Relaxed structures from a DFT study of HfCp(NMe2)3 adsorbed on hydroxylated rutile SnO2(110), with 4.7 terminal OH and 4.7 bridging OH per nm²

They can include metastable forms and reference structures, such as a clean host or a free molecule. Learned potentials proposed many of the starting structures, and made any amorphous part.

A slab (C11H47HfN3O108Sn48), relaxed in r2SCAN+rVV10 with the first 90 atoms held:
218
Lattice="11.7086 0 0 4.0184 10.9974 0 0 0 39" pbc="T T F"
H 0.828 0.143 5.003
H 3.453 1.976 5.006
H 6.062 3.806 5
H 8.692 5.643 5.003
H 11.317 7.475 5.007
H 13.927 9.304 5.001
O 2.922 1.295 5.444
O 5.537 3.125 5.444
O 8.164 4.962 5.444
O 10.786 6.794 5.445
O 13.402 8.622 5.445
O 4.319 10.459 5.444
H 6.565 1.755 5.693
H 9.187 3.588 5.692
H 11.807 5.422 5.694
H 2.718 7.256 5.695
H 5.341 9.089 5.694
H 7.963 10.921 5.693
O 7.095 1.01 6.107
O 9.716 2.843 6.107
O 12.337 4.676 6.109
O 3.249 6.51 6.108
O 5.871 8.343 6.108
O 8.492 10.176 6.108
O 9.669 0.12 7.24
O 12.29 1.953 7.241
O 3.202 3.786 7.242
O 5.824 5.619 7.24
O 8.445 7.452 7.241
O 11.066 9.284 7.242
Sn 2.659 1.777 7.392
Sn 5.279 3.61 7.392
Sn 7.901 5.443 7.391
Sn 10.522 7.275 7.392
Sn 13.143 9.109 7.392
Sn 4.056 10.942 7.392
Sn 8.5 1.793 7.465
Sn 11.122 3.626 7.466
Sn 2.034 5.459 7.466
Sn 4.655 7.292 7.465
Sn 7.277 9.125 7.465
Sn 9.898 10.958 7.466
O 4.719 1.633 7.638
O 7.339 3.466 7.635
O 9.961 5.299 7.638
O 12.582 7.132 7.638
O 3.494 8.965 7.635
O 6.116 10.798 7.637
O 7.262 0.776 8.745
O 9.883 2.609 8.745
O 12.504 4.442 8.746
O 3.417 6.274 8.745
O 6.038 8.107 8.745
O 8.659 9.94 8.746
O 11.658 0.071 9.449
O 2.571 1.904 9.449
O 5.192 3.738 9.449
O 7.813 5.571 9.449
O 10.434 7.403 9.45
O 13.056 9.236 9.45
Sn 1.314 0.911 10.747
O 5.114 1.058 10.712
Sn 3.936 2.744 10.747
O 7.735 2.891 10.712
Sn 6.556 4.577 10.747
O 10.356 4.724 10.713
Sn 9.178 6.41 10.747
O 12.977 6.557 10.713
Sn 11.799 8.243 10.747
O 3.89 8.39 10.713
Sn 14.42 10.076 10.748
O 6.511 10.223 10.714
Sn 7.173 0.904 10.802
Sn 9.794 2.737 10.802
Sn 12.415 4.57 10.802
Sn 3.328 6.403 10.802
Sn 5.949 8.236 10.802
Sn 8.57 10.069 10.803
O 9.226 0.759 10.857
O 11.847 2.592 10.857
O 2.76 4.425 10.857
O 5.381 6.258 10.858
O 8.002 8.091 10.858
O 10.623 9.924 10.857
O 2.657 1.782 12.054
O 5.278 3.615 12.054
O 7.899 5.448 12.054
O 10.52 7.28 12.055
O 13.141 9.114 12.055
O 4.054 10.947 12.054
O 7.121 0.977 12.848
O 9.742 2.811 12.848
O 12.366 4.644 12.847
O 3.28 6.477 12.851
O 5.899 8.308 12.852
O 8.517 10.139 12.85
O 9.642 0.166 14.042
O 12.261 1.997 14.043
O 3.176 3.832 14.046
O 5.797 5.663 14.044
O 8.416 7.495 14.047
O 11.041 9.331 14.045
Sn 11.694 0.019 14.102
Sn 2.606 1.853 14.098
Sn 5.228 3.686 14.098
Sn 7.848 5.518 14.097
Sn 10.47 7.353 14.095
Sn 13.094 9.185 14.1
Sn 5.844 0.013 14.153
O 4.665 1.7 14.192
Sn 8.465 1.845 14.153
O 7.287 3.531 14.192
Sn 11.086 3.679 14.15
O 9.908 5.365 14.195
Sn 13.709 5.515 14.155
O 12.53 7.199 14.19
Sn 4.624 7.346 14.161
O 3.444 9.031 14.196
Sn 7.238 9.176 14.163
O 6.062 10.864 14.193
O 12.453 4.511 15.447
O 7.213 0.85 15.452
O 9.831 2.683 15.453
O 3.368 6.354 15.458
O 5.984 8.18 15.47
O 8.612 10.01 15.451
O 10.381 7.484 16.148
O 11.601 0.147 16.163
O 2.513 1.983 16.153
O 5.14 3.822 16.156
O 7.755 5.645 16.156
O 13.013 9.316 16.158
O 5.061 1.125 17.245
O 12.914 6.618 17.233
O 6.463 10.288 17.246
O 7.683 2.955 17.272
O 10.306 4.784 17.267
O 3.845 8.454 17.305
Sn 1.282 0.959 17.436
Sn 3.901 2.797 17.427
Sn 6.519 4.629 17.439
Sn 9.149 6.459 17.417
Sn 11.767 8.297 17.427
Sn 7.117 0.978 17.508
Sn 9.745 2.806 17.507
Sn 12.365 4.643 17.5
Sn 3.27 6.479 17.513
Sn 5.901 8.311 17.542
Sn 8.516 10.141 17.504
Sn 14.387 10.127 17.452
O 9.195 0.803 17.677
O 11.821 2.635 17.67
O 2.732 4.467 17.652
O 5.351 6.303 17.696
O 7.983 8.129 17.674
O 10.594 9.967 17.66
O 2.694 1.746 18.791
O 5.306 3.575 18.796
O 7.945 5.399 18.79
O 10.547 7.249 18.783
O 13.163 9.072 18.797
O 4.087 10.914 18.804
H 3.247 0.998 19.18
H 5.838 2.823 19.199
H 8.481 4.64 19.186
H 11.075 6.511 19.209
H 13.684 8.307 19.2
H 4.626 10.176 19.228
O 8.298 10.678 19.441
O 6.829 1.448 19.461
O 9.475 3.296 19.459
O 12.123 5.14 19.452
O 2.89 6.909 19.45
O 5.725 8.907 19.459
H 13.981 6.245 19.798
H 6.236 0.788 19.853
H 8.944 2.614 19.895
H 11.612 4.46 19.913
H 7.736 10.071 19.952
H 5.606 8.263 20.189
H 4.86 5.993 20.576
H 8.55 6.846 20.558
H 6.586 5.84 20.917
H 1.722 0.624 21.053
H 9.728 9.175 21.122
C 5.617 6.055 21.365
H 3.995 1.18 21.517
C 8.827 7.189 21.542
H 3.555 7.77 21.628
C 9.446 8.422 21.844
H 4.971 10.246 21.842
C 1.699 0.033 21.98
N 5.607 7.367 22.002
H 5.387 5.26 22.092
N 7.026 10.473 22.289
C 3.984 0.54 22.41
H 4.989 0.14 22.546
C 4.249 7.662 22.469
H 1.345 0.701 22.781
C 8.605 6.497 22.76
H 8.137 5.529 22.861
Hf 7.113 8.508 22.857
H 3.874 6.848 23.107
H 4.226 8.576 23.066
C 9.59 8.504 23.249
H 3.759 1.192 23.268
C 9.078 7.309 23.815
H 10.016 9.328 23.801
N 6.364 8.702 24.751
H 6.043 6.627 24.854
H 9.045 7.07 24.867
H 6.575 10.769 24.995
C 6.013 7.513 25.497
C 6.322 9.883 25.579
H 4.995 7.584 25.909
H 5.321 10.034 26.011
H 6.695 7.338 26.345
H 7.026 9.819 26.425

A slab (C11H47HfN3O108Sn48), relaxed in r2SCAN+rVV10 with the first 90 atoms held:
218
Lattice="11.7086 0 0 4.0184 10.9974 0 0 0 39" pbc="T T F"
H 0.828 0.143 5.003
H 3.453 1.976 5.006
H 6.062 3.806 5
H 8.692 5.643 5.003
H 11.317 7.475 5.007
H 13.927 9.304 5.001
O 2.922 1.295 5.444
O 5.537 3.125 5.444
O 8.164 4.962 5.444
O 10.786 6.794 5.445
O 13.402 8.622 5.445
O 4.319 10.459 5.444
H 6.565 1.755 5.693
H 9.187 3.588 5.692
H 11.807 5.422 5.694
H 2.718 7.256 5.695
H 5.341 9.089 5.694
H 7.963 10.921 5.693
O 7.095 1.01 6.107
O 9.716 2.843 6.107
O 12.337 4.676 6.109
O 3.249 6.51 6.108
O 5.871 8.343 6.108
O 8.492 10.176 6.108
O 9.669 0.12 7.24
O 12.29 1.953 7.241
O 3.202 3.786 7.242
O 5.824 5.619 7.24
O 8.445 7.452 7.241
O 11.066 9.284 7.242
Sn 2.659 1.777 7.392
Sn 5.279 3.61 7.392
Sn 7.901 5.443 7.391
Sn 10.522 7.275 7.392
Sn 13.143 9.109 7.392
Sn 4.056 10.942 7.392
Sn 8.5 1.793 7.465
Sn 11.122 3.626 7.466
Sn 2.034 5.459 7.466
Sn 4.655 7.292 7.465
Sn 7.277 9.125 7.465
Sn 9.898 10.958 7.466
O 4.719 1.633 7.638
O 7.339 3.466 7.635
O 9.961 5.299 7.638
O 12.582 7.132 7.638
O 3.494 8.965 7.635
O 6.116 10.798 7.637
O 7.262 0.776 8.745
O 9.883 2.609 8.745
O 12.504 4.442 8.746
O 3.417 6.274 8.745
O 6.038 8.107 8.745
O 8.659 9.94 8.746
O 11.658 0.071 9.449
O 2.571 1.904 9.449
O 5.192 3.738 9.449
O 7.813 5.571 9.449
O 10.434 7.403 9.45
O 13.056 9.236 9.45
Sn 1.314 0.911 10.747
O 5.114 1.058 10.712
Sn 3.936 2.744 10.747
O 7.735 2.891 10.712
Sn 6.556 4.577 10.747
O 10.356 4.724 10.713
Sn 9.178 6.41 10.747
O 12.977 6.557 10.713
Sn 11.799 8.243 10.747
O 3.89 8.39 10.713
Sn 14.42 10.076 10.748
O 6.511 10.223 10.714
Sn 7.173 0.904 10.802
Sn 9.794 2.737 10.802
Sn 12.415 4.57 10.802
Sn 3.328 6.403 10.802
Sn 5.949 8.236 10.802
Sn 8.57 10.069 10.803
O 9.226 0.759 10.857
O 11.847 2.592 10.857
O 2.76 4.425 10.857
O 5.381 6.258 10.858
O 8.002 8.091 10.858
O 10.623 9.924 10.857
O 2.657 1.782 12.054
O 5.278 3.615 12.054
O 7.899 5.448 12.054
O 10.52 7.28 12.055
O 13.141 9.114 12.055
O 4.054 10.947 12.054
O 7.122 0.977 12.848
O 9.742 2.81 12.848
O 12.366 4.643 12.847
O 3.281 6.476 12.851
O 5.9 8.307 12.852
O 8.518 10.138 12.85
O 9.643 0.165 14.042
O 12.261 1.996 14.043
O 3.176 3.832 14.046
O 5.798 5.663 14.044
O 8.417 7.495 14.047
O 11.042 9.331 14.045
Sn 11.695 0.019 14.103
Sn 2.606 1.853 14.098
Sn 5.229 3.686 14.098
Sn 7.849 5.517 14.097
Sn 10.471 7.353 14.095
Sn 13.095 9.185 14.101
Sn 5.844 0.013 14.153
O 4.666 1.699 14.192
Sn 8.466 1.845 14.153
O 7.288 3.531 14.192
Sn 11.087 3.678 14.15
O 9.908 5.364 14.195
Sn 13.71 5.514 14.156
O 12.531 7.198 14.189
Sn 4.625 7.346 14.161
O 3.445 9.03 14.195
Sn 7.239 9.175 14.163
O 6.063 10.863 14.193
O 12.454 4.51 15.447
O 7.214 0.849 15.452
O 9.832 2.682 15.453
O 3.369 6.353 15.458
O 5.985 8.179 15.47
O 8.613 10.009 15.451
O 10.382 7.483 16.148
O 11.602 0.145 16.164
O 2.514 1.982 16.153
O 5.141 3.821 16.155
O 7.756 5.644 16.156
O 13.015 9.315 16.158
O 5.063 1.124 17.242
O 12.916 6.617 17.233
O 6.465 10.287 17.247
O 7.684 2.954 17.272
O 10.307 4.783 17.267
O 3.846 8.453 17.305
Sn 1.284 0.958 17.437
Sn 3.902 2.795 17.427
Sn 6.521 4.628 17.438
Sn 9.15 6.458 17.416
Sn 11.769 8.296 17.426
Sn 7.119 0.977 17.508
Sn 9.747 2.805 17.507
Sn 12.367 4.641 17.5
Sn 3.271 6.478 17.514
Sn 5.903 8.309 17.543
Sn 8.518 10.14 17.504
Sn 14.389 10.126 17.453
O 9.196 0.802 17.677
O 11.822 2.634 17.67
O 2.733 4.466 17.652
O 5.352 6.301 17.696
O 7.985 8.127 17.674
O 10.596 9.966 17.659
O 2.696 1.744 18.792
O 5.308 3.574 18.795
O 7.947 5.397 18.789
O 10.549 7.247 18.782
O 13.165 9.07 18.798
O 4.089 10.912 18.805
H 3.251 0.997 19.18
H 5.84 2.821 19.199
H 8.483 4.638 19.184
H 11.077 6.51 19.208
H 13.686 8.305 19.2
H 4.628 10.173 19.229
O 8.307 10.682 19.44
O 6.828 1.445 19.46
O 9.477 3.295 19.459
O 12.124 5.139 19.452
O 2.892 6.908 19.451
O 5.724 8.904 19.459
H 6.23 0.787 19.848
H 13.984 6.243 19.799
H 8.948 2.613 19.896
H 11.613 4.459 19.913
H 7.757 10.076 19.965
H 5.615 8.26 20.19
H 4.87 5.991 20.576
H 8.567 6.817 20.555
H 6.597 5.833 20.909
H 1.758 0.615 21.055
H 9.761 9.14 21.109
C 5.631 6.049 21.361
H 4.033 1.171 21.519
C 8.849 7.161 21.537
H 3.574 7.763 21.637
C 9.475 8.391 21.833
H 5.008 10.238 21.846
C 1.74 0.023 21.981
N 5.627 7.361 22
H 5.403 5.253 22.089
N 7.066 10.458 22.281
C 4.027 0.521 22.405
H 5.032 0.117 22.529
C 4.273 7.656 22.475
H 1.393 0.691 22.785
C 8.626 6.474 22.757
H 8.152 5.509 22.863
Hf 7.144 8.493 22.852
H 3.901 6.843 23.115
H 4.252 8.571 23.071
C 9.623 8.477 23.238
H 3.811 1.164 23.272
C 9.105 7.287 23.809
H 10.055 9.301 23.787
N 6.399 8.696 24.746
H 6.089 6.619 24.861
H 9.074 7.052 24.862
H 6.597 10.765 24.978
C 6.052 7.509 25.497
C 6.344 9.882 25.566
H 5.033 7.577 25.906
H 5.338 10.03 25.988
H 6.732 7.343 26.349
H 7.042 9.827 26.417

A slab (C11H47HfN3O108Sn48), relaxed in r2SCAN+rVV10 with the first 90 atoms held:
218
Lattice="11.7086 0 0 4.0184 10.9974 0 0 0 39" pbc="T T F"
H 0.828 0.143 5.003
H 3.453 1.976 5.006
H 6.062 3.806 5
H 8.692 5.643 5.003
H 11.317 7.475 5.007
H 13.927 9.304 5.001
O 2.922 1.295 5.444
O 5.537 3.125 5.444
O 8.164 4.962 5.444
O 10.786 6.794 5.445
O 13.402 8.622 5.445
O 4.319 10.459 5.444
H 6.565 1.755 5.693
H 9.187 3.588 5.692
H 11.807 5.422 5.694
H 2.718 7.256 5.695
H 5.341 9.089 5.694
H 7.963 10.921 5.693
O 7.095 1.01 6.107
O 9.716 2.843 6.107
O 12.337 4.676 6.109
O 3.249 6.51 6.108
O 5.871 8.343 6.108
O 8.492 10.176 6.108
O 9.669 0.12 7.24
O 12.29 1.953 7.241
O 3.202 3.786 7.242
O 5.824 5.619 7.24
O 8.445 7.452 7.241
O 11.066 9.284 7.242
Sn 2.659 1.777 7.392
Sn 5.279 3.61 7.392
Sn 7.901 5.443 7.391
Sn 10.522 7.275 7.392
Sn 13.143 9.109 7.392
Sn 4.056 10.942 7.392
Sn 8.5 1.793 7.465
Sn 11.122 3.626 7.466
Sn 2.034 5.459 7.466
Sn 4.655 7.292 7.465
Sn 7.277 9.125 7.465
Sn 9.898 10.958 7.466
O 4.719 1.633 7.638
O 7.339 3.466 7.635
O 9.961 5.299 7.638
O 12.582 7.132 7.638
O 3.494 8.965 7.635
O 6.116 10.798 7.637
O 7.262 0.776 8.745
O 9.883 2.609 8.745
O 12.504 4.442 8.746
O 3.417 6.274 8.745
O 6.038 8.107 8.745
O 8.659 9.94 8.746
O 11.658 0.071 9.449
O 2.571 1.904 9.449
O 5.192 3.738 9.449
O 7.813 5.571 9.449
O 10.434 7.403 9.45
O 13.056 9.236 9.45
Sn 1.314 0.911 10.747
O 5.114 1.058 10.712
Sn 3.936 2.744 10.747
O 7.735 2.891 10.712
Sn 6.556 4.577 10.747
O 10.356 4.724 10.713
Sn 9.178 6.41 10.747
O 12.977 6.557 10.713
Sn 11.799 8.243 10.747
O 3.89 8.39 10.713
Sn 14.42 10.076 10.748
O 6.511 10.223 10.714
Sn 7.173 0.904 10.802
Sn 9.794 2.737 10.802
Sn 12.415 4.57 10.802
Sn 3.328 6.403 10.802
Sn 5.949 8.236 10.802
Sn 8.57 10.069 10.803
O 9.226 0.759 10.857
O 11.847 2.592 10.857
O 2.76 4.425 10.857
O 5.381 6.258 10.858
O 8.002 8.091 10.858
O 10.623 9.924 10.857
O 2.657 1.782 12.054
O 5.278 3.615 12.054
O 7.899 5.448 12.054
O 10.52 7.28 12.055
O 13.141 9.114 12.055
O 4.054 10.947 12.054
O 7.121 0.975 12.849
O 9.743 2.809 12.848
O 12.366 4.642 12.849
O 3.279 6.475 12.851
O 5.9 8.307 12.851
O 8.519 10.139 12.851
O 9.642 0.164 14.046
O 12.263 1.998 14.046
O 3.176 3.83 14.047
O 5.796 5.662 14.048
O 8.419 7.496 14.049
O 11.04 9.328 14.047
Sn 11.695 0.019 14.099
Sn 2.607 1.851 14.1
Sn 5.228 3.684 14.099
Sn 7.85 5.518 14.097
Sn 10.472 7.351 14.099
Sn 13.093 9.183 14.1
Sn 5.844 0.011 14.156
O 4.667 1.698 14.196
Sn 8.465 1.844 14.152
O 7.287 3.531 14.195
Sn 11.088 3.679 14.154
O 9.909 5.364 14.194
Sn 13.71 5.511 14.153
O 12.531 7.196 14.196
Sn 4.623 7.345 14.159
O 3.443 9.029 14.195
Sn 7.241 9.176 14.16
O 6.064 10.863 14.194
O 9.832 2.68 15.45
O 7.211 0.849 15.455
O 12.457 4.516 15.454
O 3.366 6.345 15.458
O 5.987 8.179 15.462
O 8.61 10.012 15.458
O 11.606 0.147 16.157
O 2.519 1.981 16.159
O 5.137 3.814 16.16
O 7.76 5.647 16.153
O 10.385 7.48 16.158
O 13.005 9.308 16.159
O 5.064 1.12 17.273
O 7.686 2.95 17.27
O 10.304 4.783 17.255
O 12.926 6.614 17.284
O 3.842 8.45 17.267
O 6.46 10.285 17.262
Sn 1.281 0.959 17.439
Sn 3.901 2.791 17.437
Sn 6.527 4.625 17.429
Sn 9.146 6.458 17.429
Sn 11.766 8.291 17.439
Sn 14.389 10.125 17.435
Sn 7.124 0.973 17.51
Sn 9.747 2.805 17.5
Sn 12.365 4.639 17.508
Sn 3.281 6.473 17.511
Sn 5.895 8.31 17.524
Sn 8.518 10.138 17.514
O 9.199 0.8 17.669
O 11.821 2.632 17.659
O 2.734 4.465 17.688
O 5.361 6.298 17.684
O 7.972 8.127 17.677
O 10.597 9.964 17.673
O 2.688 1.745 18.799
O 5.319 3.57 18.798
O 7.947 5.387 18.782
O 10.546 7.24 18.798
O 13.177 9.07 18.795
O 4.079 10.912 18.797
H 3.219 1 19.212
H 5.853 2.816 19.2
H 8.48 4.639 19.19
H 11.071 6.488 19.206
H 13.721 8.319 19.192
H 4.616 10.163 19.21
O 6.859 1.459 19.463
O 9.501 3.293 19.457
O 12.045 5.083 19.463
O 3.032 6.98 19.451
O 5.648 8.863 19.461
O 8.25 10.615 19.463
H 11.444 4.414 19.829
H 6.32 0.782 19.897
H 8.982 2.608 19.903
H 2.506 6.329 19.935
H 7.672 9.951 19.87
H 5.23 8.194 20.028
H 7.055 7.021 20.602
H 4.157 4.36 20.726
H 5.986 5.631 20.772
H 12.32 7.951 21.082
H 14.255 9.526 21.08
C 6.528 6.393 21.33
H 13.325 4.864 21.374
C 3.762 4.42 21.73
H 7.307 5.894 21.931
H 6.733 8.977 21.898
C 2.421 4.69 22.075
C 12.578 7.72 22.128
C 14.428 9.227 22.124
N 5.634 7.186 22.156
H 12.242 6.705 22.341
H 3.79 9.346 22.321
N 13.992 7.863 22.377
C 6.373 8.318 22.7
H 11.992 8.411 22.751
H 13.893 9.945 22.763
C 4.496 4.239 22.929
H 5.553 4.027 22.998
Hf 3.801 6.648 22.988
H 7.258 7.981 23.262
H 5.756 8.906 23.38
C 2.32 4.683 23.486
C 3.602 4.395 24.016
H 13.136 4.873 24.064
N 4.076 7.437 24.85
H 5.866 6.349 25.045
H 14.067 8.619 25.011
H 3.854 4.323 25.063
C 5.202 6.985 25.639
C 3.197 8.285 25.622
H 5.802 7.832 26.003
H 3.728 9.174 25.997
H 4.884 6.408 26.522
H 14.5 7.761 26.502

A slab (C11H47HfN3O108Sn48), relaxed in r2SCAN+rVV10 with the first 90 atoms held:
218
Lattice="11.7086 0 0 4.0184 10.9974 0 0 0 39" pbc="T T F"
H 0.828 0.143 5.003
H 3.453 1.976 5.006
H 6.062 3.806 5
H 8.692 5.643 5.003
H 11.317 7.475 5.007
H 13.927 9.304 5.001
O 2.922 1.295 5.444
O 5.537 3.125 5.444
O 8.164 4.962 5.444
O 10.786 6.794 5.445
O 13.402 8.622 5.445
O 4.319 10.459 5.444
H 6.565 1.755 5.693
H 9.187 3.588 5.692
H 11.807 5.422 5.694
H 2.718 7.256 5.695
H 5.341 9.089 5.694
H 7.963 10.921 5.693
O 7.095 1.01 6.107
O 9.716 2.843 6.107
O 12.337 4.676 6.109
O 3.249 6.51 6.108
O 5.871 8.343 6.108
O 8.492 10.176 6.108
O 9.669 0.12 7.24
O 12.29 1.953 7.241
O 3.202 3.786 7.242
O 5.824 5.619 7.24
O 8.445 7.452 7.241
O 11.066 9.284 7.242
Sn 2.659 1.777 7.392
Sn 5.279 3.61 7.392
Sn 7.901 5.443 7.391
Sn 10.522 7.275 7.392
Sn 13.143 9.109 7.392
Sn 4.056 10.942 7.392
Sn 8.5 1.793 7.465
Sn 11.122 3.626 7.466
Sn 2.034 5.459 7.466
Sn 4.655 7.292 7.465
Sn 7.277 9.125 7.465
Sn 9.898 10.958 7.466
O 4.719 1.633 7.638
O 7.339 3.466 7.635
O 9.961 5.299 7.638
O 12.582 7.132 7.638
O 3.494 8.965 7.635
O 6.116 10.798 7.637
O 7.262 0.776 8.745
O 9.883 2.609 8.745
O 12.504 4.442 8.746
O 3.417 6.274 8.745
O 6.038 8.107 8.745
O 8.659 9.94 8.746
O 11.658 0.071 9.449
O 2.571 1.904 9.449
O 5.192 3.738 9.449
O 7.813 5.571 9.449
O 10.434 7.403 9.45
O 13.056 9.236 9.45
Sn 1.314 0.911 10.747
O 5.114 1.058 10.712
Sn 3.936 2.744 10.747
O 7.735 2.891 10.712
Sn 6.556 4.577 10.747
O 10.356 4.724 10.713
Sn 9.178 6.41 10.747
O 12.977 6.557 10.713
Sn 11.799 8.243 10.747
O 3.89 8.39 10.713
Sn 14.42 10.076 10.748
O 6.511 10.223 10.714
Sn 7.173 0.904 10.802
Sn 9.794 2.737 10.802
Sn 12.415 4.57 10.802
Sn 3.328 6.403 10.802
Sn 5.949 8.236 10.802
Sn 8.57 10.069 10.803
O 9.226 0.759 10.857
O 11.847 2.592 10.857
O 2.76 4.425 10.857
O 5.381 6.258 10.858
O 8.002 8.091 10.858
O 10.623 9.924 10.857
O 2.657 1.782 12.054
O 5.278 3.615 12.054
O 7.899 5.448 12.054
O 10.52 7.28 12.055
O 13.141 9.114 12.055
O 4.054 10.947 12.054
O 12.357 4.643 12.847
O 3.272 6.48 12.845
O 5.894 8.314 12.843
O 8.53 10.136 12.847
O 7.131 0.969 12.852
O 9.749 2.797 12.853
O 9.642 0.163 14.048
O 3.172 3.832 14.028
O 5.796 5.668 14.026
Sn 11.696 0.021 14.095
Sn 2.616 1.857 14.106
O 12.267 2 14.063
Sn 5.23 3.684 14.097
Sn 7.842 5.512 14.111
Sn 4.62 7.342 14.149
Sn 10.467 7.348 14.097
O 8.412 7.492 14.059
Sn 7.242 9.18 14.14
Sn 13.093 9.182 14.098
O 11.04 9.328 14.053
Sn 5.855 0.018 14.159
O 4.671 1.692 14.175
Sn 8.463 1.841 14.165
O 7.293 3.526 14.176
Sn 11.081 3.677 14.157
O 9.902 5.362 14.192
Sn 13.707 5.509 14.15
O 12.528 7.197 14.195
O 3.443 9.031 14.193
O 6.065 10.868 14.193
O 12.447 4.518 15.446
O 3.363 6.352 15.448
O 5.984 8.193 15.44
O 8.605 10.026 15.441
O 7.209 0.859 15.485
O 9.82 2.682 15.466
O 11.604 0.153 16.149
O 5.158 3.794 16.12
O 2.573 1.981 16.169
O 7.738 5.595 16.177
O 10.373 7.471 16.15
O 13.003 9.321 16.157
O 10.3 4.787 17.239
O 12.928 6.627 17.267
O 3.834 8.451 17.274
O 6.468 10.288 17.258
Sn 1.296 0.974 17.405
O 5.096 1.106 17.361
O 7.687 2.914 17.392
Sn 9.125 6.447 17.421
Sn 11.765 8.282 17.419
Sn 14.395 10.121 17.427
Sn 3.944 2.827 17.483
Sn 9.748 2.812 17.522
Sn 6.479 4.6 17.499
Sn 12.356 4.65 17.5
Sn 3.286 6.461 17.507
Sn 5.898 8.313 17.491
Sn 8.521 10.132 17.478
Sn 7.135 0.961 17.572
O 2.698 4.476 17.648
O 5.354 6.334 17.65
O 7.974 8.133 17.647
O 9.211 0.796 17.729
O 11.821 2.631 17.658
O 10.595 9.944 17.654
O 2.667 1.738 18.8
O 5.253 3.644 18.752
O 7.93 5.428 18.812
O 10.54 7.241 18.783
O 13.175 9.066 18.796
O 4.126 10.884 18.763
H 3.186 0.982 19.185
H 8.483 4.689 19.208
H 11.071 6.494 19.194
H 13.71 8.305 19.18
H 4.663 10.136 19.167
O 9.564 3.404 19.454
O 12.063 5.107 19.456
O 3.003 6.943 19.466
O 5.662 8.794 19.457
O 8.254 10.566 19.456
H 6.061 0.412 19.706
O 6.88 0.945 19.674
H 11.425 4.465 19.808
H 2.438 6.271 19.875
H 5.12 8.114 19.884
H 7.707 9.871 19.854
H 9.218 2.731 20.074
H 5.898 2.769 20.307
H 10.374 9.389 20.316
H 9.684 0.085 20.377
H 10.906 1.347 20.513
H 3.778 3.32 20.867
C 10.171 0.763 21.075
H 4.068 1.591 21.138
H 5.581 4.886 21.051
N 5.78 2.802 21.331
C 10.622 9.639 21.334
H 7.222 4.334 21.439
H 12.799 9.251 21.401
C 4.321 2.595 21.479
N 9.194 1.64 21.713
C 6.164 4.192 21.663
H 10.723 0.167 21.818
H 10.514 3.281 21.768
C 11.9 9.564 21.909
Hf 7.239 1.086 21.981
H 8.657 10.259 22.192
C 9.719 10.106 22.323
H 4.01 2.699 22.516
C 9.898 2.686 22.452
H 6.004 4.399 22.717
H 9.194 3.346 22.955
H 10.575 2.255 23.203
C 11.796 9.954 23.267
C 10.447 10.276 23.527
N 7.118 2.078 23.81
H 5.187 2.929 23.898
H 12.606 9.984 23.979
H 8.987 1.223 24.329
C 6.005 2.633 24.544
H 10.043 10.609 24.471
C 8.118 1.689 24.791
H 6.308 3.518 25.124
H 5.6 1.908 25.273
H 8.476 2.567 25.348
H 7.711 0.98 25.532
